Relaxed surfaces of BeCo2S4 (Fd-3m)

Miller indices refer to the conventional cell with roughly a = 9.2 Å. A slab's termination, or an adsorbate's site, needn't be the most stable one. Unless it was free, the lattice is the bulk crystal's, which may come from another functional.

A (100) slab (6 Be, 12 Co and 24 S atoms), relaxed in r2SCAN with the first 14 atoms held:
42
Lattice="6.5871 0 0 0 6.5871 0 0 0 26.909" pbc="T T F"
S 0.113 0 11.668
S 3.18 0 11.668
Co 1.647 1.647 11.748
Co 1.647 4.94 11.748
S 0.113 3.294 11.828
S 3.18 3.294 11.828
Be 4.94 0 12.912
S 1.647 1.76 13.997
S 1.647 4.827 13.997
Co 0 3.294 14.077
Co 3.294 3.294 14.077
S 4.94 1.76 14.157
S 4.94 4.827 14.157
Be 1.647 0 15.241
S 3.417 3.294 7.091
S 6.464 3.294 7.091
S 3.485 0 7.151
S 6.395 0 7.151
Co 4.94 1.692 7.297
Co 4.94 4.896 7.297
Be 1.647 3.294 8.233
Co 3.323 0 9.427
Co 6.558 0 9.427
S 4.94 1.53 9.395
S 4.94 5.057 9.395
S 1.647 1.517 9.492
S 1.647 5.07 9.492
Be 4.94 3.294 10.604
S 3.403 0 16.44
S 6.478 0 16.44
Co 4.94 1.555 16.364
S 3.378 3.294 16.422
S 6.503 3.294 16.422
Co 4.94 5.032 16.364
Be 1.647 3.294 17.678
Be 4.94 3.294 17.902
Co 0.055 0 18.559
Co 3.238 0 18.559
S 1.647 1.497 18.793
S 4.94 1.471 18.782
S 1.647 5.09 18.793
S 4.94 5.117 18.782

A (111) slab (8 Be, 16 Co and 32 S atoms), relaxed in r2SCAN:
56
Lattice="6.5871 0 0 0 11.4091 0 0 0 24.7766" pbc="T T F"
Co 4.94 2.819 7.255
Be 1.647 4.785 8.159
Be 4.94 10.371 8.343
S 3.39 3.733 8.407
S 6.491 3.733 8.407
S 1.647 6.722 8.372
S 0.095 9.472 8.361
S 3.198 9.472 8.361
S 1.647 0.954 8.537
S 4.94 1.06 8.451
S 4.94 6.649 8.492
Co 0.007 1.886 9.741
Co 3.286 1.886 9.741
Co 4.94 4.77 9.706
Co 3.3 7.611 9.666
Co 6.58 7.611 9.666
Co 1.647 10.456 9.694
S 1.647 8.553 10.909
S 0.127 0.05 11.01
S 3.167 0.05 11.01
S 1.647 2.703 11.014
S 4.94 2.855 10.972
S 3.413 5.792 10.97
S 6.467 5.792 10.97
S 4.94 8.427 10.963
Be 1.647 4.761 11.694
Be 4.94 10.456 11.737
Co 1.647 0.935 12.411
Co 4.94 6.671 12.366
Be 1.647 8.559 13.04
Be 4.94 2.845 13.083
S 0.12 1.814 13.806
S 3.174 1.814 13.806
S 1.647 4.751 13.804
S 4.94 4.903 13.763
S 3.42 7.556 13.766
S 6.46 7.556 13.766
S 1.647 10.588 13.814
S 4.94 10.463 13.867
Co 3.301 5.72 15.036
Co 6.58 5.72 15.036
Co 1.647 2.836 15.071
Co 4.94 8.56 15.083
Co 0.007 11.404 15.11
Co 3.287 11.404 15.11
S 4.94 6.653 16.24
S 1.647 0.957 16.285
S 1.647 6.547 16.326
S 4.94 0.884 16.405
S 0.096 3.873 16.37
S 3.197 3.873 16.37
Be 1.647 8.644 16.434
S 3.389 9.543 16.416
S 6.492 9.543 16.416
Be 4.94 2.821 16.618
Co 1.647 4.787 17.522

A (311) slab (8 Be, 16 Co and 32 S atoms), relaxed in r2SCAN with the first 22 atoms held:
56
Lattice="6.5871 0 0 -3.2935 10.9234 0 0 0 25.2549" pbc="T T F"
Co 1.647 2.483 10.593
Co 0 7.944 10.593
Co 3.294 7.944 10.593
Be 4.94 0.497 10.945
S -1.647 9.365 11.175
S 1.647 9.297 11.32
S 0.113 3.938 11.368
S 3.18 3.938 11.368
Co 1.647 5.462 11.998
S 0.113 6.985 12.627
S 3.18 6.985 12.627
S 1.647 1.626 12.676
S 4.94 1.558 12.821
Be -1.647 10.427 13.051
Co 0 2.979 13.402
Co 3.294 2.979 13.402
Co 1.647 8.441 13.402
Be -1.647 6.455 13.753
S 1.647 4.4 13.983
S 4.94 4.332 14.129
S 0.113 9.896 14.177
S 3.18 9.896 14.177
S 3.281 6.153 6.985
S 4.95 0.659 7.146
S 1.655 0.654 7.199
Co -0.015 1.957 7.927
Co 3.327 1.956 7.916
Co -1.899 7.44 7.877
Be 1.587 9.731 7.882
S 4.959 3.376 8.414
Be 2.119 5.385 8.37
S 1.679 3.371 8.455
S -0.157 8.858 8.482
S 3.378 8.975 8.594
Co -1.656 10.461 9.202
S 0.138 1.032 9.842
S 3.163 1.025 9.837
S -1.646 6.586 9.856
S 1.665 6.52 10.042
Be 4.947 4.385 10.213
Co 4.945 0.465 14.807
S -0.135 2.011 15.458
S 3.425 2.006 15.469
S 1.636 7.591 15.514
S -1.669 7.532 15.58
Be 1.702 5.462 15.858
Be 1.648 1.193 16.074
Co 4.956 3.603 16.147
Co 3.295 8.968 16.116
Co -0.033 8.924 16.221
S 1.653 10.288 16.794
S -0.067 4.885 16.936
S -1.699 10.313 16.896
S 3.408 4.971 16.994
Co -1.496 6.388 17.347
S -0.252 7.839 18.154

A (110) slab (8 Be, 16 Co and 32 S atoms), relaxed in r2SCAN with the first 28 atoms held:
56
Lattice="6.5871 0 0 0 9.3155 0 0 0 25.6608" pbc="T T F"
S 4.94 0.08 10.304
S 1.647 9.235 10.304
Co 4.94 2.329 10.417
Co 1.647 6.987 10.417
S 4.94 4.578 10.53
S 1.647 4.738 10.53
Be 1.647 1.164 12.064
S 3.407 2.409 12.064
S 6.474 2.409 12.064
Co 0 4.658 12.064
Co 3.294 4.658 12.064
S 0.113 6.906 12.064
S 3.18 6.906 12.064
Be 4.94 8.151 12.064
S 4.94 4.578 13.597
S 1.647 4.738 13.597
Co 4.94 2.329 13.71
Co 1.647 6.987 13.71
S 4.94 0.08 13.824
S 1.647 9.235 13.824
Co 0 0 15.357
Co 3.294 0 15.357
S 3.407 2.249 15.357
S 6.474 2.249 15.357
Be 1.647 3.493 15.357
Be 4.94 5.822 15.357
S 0.113 7.067 15.357
S 3.18 7.067 15.357
S 4.94 4.558 7.024
S 1.647 4.758 7.024
S 4.94 0.241 7.189
S 1.647 9.074 7.189
Co 4.94 2.454 7.331
Co 1.647 6.862 7.331
Be 1.647 3.596 8.702
Be 4.94 5.72 8.702
Co 0 0 8.764
Co 3.294 0 8.764
S 3.385 2.234 8.782
S 6.496 2.234 8.782
S 0.092 7.081 8.782
S 3.202 7.081 8.782
S 4.94 0.067 16.879
S 1.647 9.248 16.879
Co 4.94 2.358 17.043
Co 1.647 6.957 17.043
S 4.94 4.543 17.108
S 1.647 4.772 17.108
Be 1.647 1.591 18.109
Be 4.94 7.724 18.109
Co 0 4.658 18.399
Co 3.294 4.658 18.399
S 3.349 2.478 18.681
S 6.532 2.478 18.681
S 0.056 6.838 18.681
S 3.238 6.838 18.681

A (110) slab (16 Be, 32 Co and 64 S atoms), relaxed in r2SCAN:
112
Lattice="6.5871 0 0 0 18.6311 0 0 0 27.1941" pbc="T T F"
S 3.345 2.488 7.009
S 6.536 2.488 7.009
S 0.051 6.828 7.009
S 3.242 6.828 7.009
Co 0 4.658 7.341
Co 3.294 4.658 7.341
Be 1.647 1.567 7.553
Be 4.94 7.748 7.553
Co 4.94 2.359 8.643
S 4.94 4.587 8.63
S 1.647 4.729 8.63
Co 1.647 6.957 8.643
S 4.94 13.828 8.593
S 1.647 14.119 8.593
S 4.94 9.454 8.708
S 1.647 18.492 8.708
S 4.94 0.104 8.764
S 1.647 9.212 8.764
Co 4.94 11.767 8.847
Co 1.647 16.179 8.847
S 3.414 2.234 10.302
S 6.467 2.234 10.302
S 0.12 7.082 10.302
S 3.173 7.082 10.302
Co 0.015 9.33 10.287
Co 3.278 9.33 10.287
S 3.386 11.565 10.311
S 6.495 11.565 10.311
Be 1.647 12.924 10.26
Be 4.94 15.022 10.26
S 0.092 16.382 10.311
S 3.201 16.382 10.311
Co 3.309 18.617 10.287
Co 6.572 18.617 10.287
Be 1.647 3.437 10.374
Be 4.94 5.878 10.374
S 4.94 0.074 11.813
S 1.647 9.242 11.813
Co 4.94 2.319 11.949
Co 1.647 6.997 11.949
S 4.94 9.395 11.851
Co 4.94 11.642 11.949
Co 1.647 16.305 11.949
S 1.647 18.552 11.851
S 4.94 4.576 12.068
S 1.647 4.74 12.068
S 4.94 13.884 12.077
S 1.647 14.062 12.077
Be 1.647 1.145 13.6
S 3.406 2.407 13.6
S 6.475 2.407 13.6
Co 0 4.658 13.594
Co 3.294 4.658 13.594
S 0.112 6.908 13.6
S 3.182 6.908 13.6
Be 4.94 8.17 13.6
Be 1.647 10.461 13.594
S 3.406 11.723 13.595
S 6.475 11.723 13.595
Co 0 13.973 13.6
Co 3.294 13.973 13.6
S 0.112 16.224 13.595
S 3.182 16.224 13.595
Be 4.94 17.486 13.594
S 4.94 4.569 15.117
S 1.647 4.747 15.117
S 4.94 13.891 15.126
S 1.647 14.055 15.126
Co 4.94 2.326 15.245
Co 1.647 6.989 15.245
Co 4.94 11.634 15.245
Co 1.647 16.313 15.245
S 4.94 0.079 15.343
S 1.647 9.236 15.343
S 4.94 9.389 15.381
S 1.647 18.557 15.381
Be 1.647 12.753 16.82
Be 4.94 15.194 16.82
Co 0.015 0.014 16.907
Co 3.278 0.014 16.907
S 3.386 2.249 16.883
S 6.495 2.249 16.883
Be 1.647 3.609 16.934
Be 4.94 5.707 16.934
S 0.092 7.066 16.883
S 3.201 7.066 16.883
Co 3.309 9.302 16.907
Co 6.572 9.302 16.907
S 3.414 11.549 16.892
S 6.467 11.549 16.892
S 0.12 16.397 16.892
S 3.173 16.397 16.892
Co 4.94 2.452 18.347
Co 1.647 6.864 18.347
S 4.94 9.419 18.43
S 1.647 18.527 18.43
S 4.94 0.139 18.486
S 1.647 9.177 18.486
S 4.94 4.513 18.601
S 1.647 4.803 18.601
Co 4.94 11.674 18.551
S 4.94 13.902 18.564
S 1.647 14.045 18.564
Co 1.647 16.273 18.551
Be 1.647 10.883 19.641
Be 4.94 17.064 19.641
Co 0 13.973 19.853
Co 3.294 13.973 19.853
S 3.345 11.803 20.185
S 6.536 11.803 20.185
S 0.051 16.143 20.185
S 3.242 16.143 20.185
